Relaxed structures: Pm-3m ScF3(110) on R3m BaTiO3(11-20)

1 cell of ScF3(110) on 1 of BaTiO3(11-20), with [001] along [1-10-1]; the film is strained by −0.5% and −0.8% in the plane and +0.7% along its normal. The learned potential PET-MAD placed the film on the substrate, for up to three pairs of terminations. DFT then relaxed up to 6 Å on each side of the interface, with the rest of the substrate held and the rest of the film rigid, and the same atoms of each slab alone.

The interface (7 Ba, 21 F, 21 O, 7 Sc and 7 Ti atoms), relaxed in r2SCAN+rVV10:
63
Lattice="4.0016 0 0 0.0153 5.6645 0 0 0 53.76" pbc="T T F"
O 1.975 4.232 6.924
Ba 3.998 5.642 7.956
O 3.96 2.667 8.099
Ti 2.004 3.031 8.179
O 1.957 1.244 9.44
O 1.97 4.158 9.59
Ti 2.058 0.079 10.898
O 3.941 5.612 10.901
Ba 4.006 2.823 10.954
O 1.961 1.338 12.319
O 1.969 4.17 12.354
O 3.941 2.771 13.75
Ti 2.047 2.886 13.75
Ba 4.014 5.661 13.75
O 1.969 4.17 15.146
O 1.961 1.338 15.181
Ti 2.039 0.054 16.577
Ba 4.007 2.829 16.577
O 3.949 5.604 16.577
O 1.961 1.338 17.972
O 1.969 4.17 18.008
O 3.941 2.771 19.403
Ti 2.047 2.886 19.403
Ba 4.014 5.661 19.403
O 1.968 4.163 20.79
O 1.959 1.339 20.856
Ba 0.015 2.822 22.189
Ti 2.064 0.058 22.26
O 3.929 5.609 22.255
O 1.957 4.184 23.619
O 1.935 1.287 23.683
O 3.917 2.738 24.927
Ti 2.088 2.895 24.914
Ba 4.013 5.633 25.315
O 1.949 4.062 26.381
F 1.955 1.446 26.502
Sc 1.935 2.935 28.018
F 3.938 2.78 28.073
F 1.934 1.438 29.419
F 1.942 4.349 29.424
Sc 1.932 0.086 30.879
F 3.932 0.061 30.884
F 1.936 1.498 32.306
F 1.943 4.33 32.306
Sc 1.939 2.914 33.741
F 3.94 2.914 33.741
F 1.936 1.498 35.176
F 1.943 4.33 35.176
Sc 1.932 0.081 36.611
F 3.933 0.081 36.611
F 1.936 1.498 38.046
F 1.943 4.33 38.046
Sc 1.939 2.914 39.481
F 3.94 2.914 39.481
F 1.936 1.498 40.917
F 1.943 4.33 40.917
Sc 1.935 0.079 42.341
F 3.935 0.084 42.32
F 1.935 1.556 43.722
F 1.945 4.534 43.918
Sc 1.944 2.898 45.148
F 3.945 3.153 45.117
F 1.939 2.18 46.832

The strained slab of Pm-3m ScF3(110) alone (21 F and 7 Sc atoms), relaxed in r2SCAN+rVV10:
28
Lattice="4.0016 0 0 0.0153 5.6645 0 0 0 33.6" pbc="T T F"
F 1.945 2.181 6.583
Sc 1.946 2.903 8.256
F 3.947 3.157 8.319
F 1.948 4.527 9.509
F 1.941 1.549 9.685
Sc 1.937 0.083 11.076
F 3.938 0.086 11.105
F 1.94 1.501 12.502
F 1.947 4.333 12.502
Sc 1.943 2.917 13.937
F 3.944 2.917 13.937
F 1.94 1.501 15.372
F 1.947 4.333 15.372
Sc 1.936 0.085 16.807
F 3.936 0.085 16.807
F 1.94 1.501 18.242
F 1.947 4.333 18.242
Sc 1.943 2.917 19.678
F 3.944 2.917 19.678
F 1.94 1.501 21.113
F 1.947 4.333 21.113
Sc 1.939 0.082 22.537
F 3.939 0.088 22.516
F 1.939 1.559 23.918
F 1.948 4.537 24.114
Sc 1.948 2.902 25.345
F 3.949 3.157 25.313
F 1.943 2.183 27.028
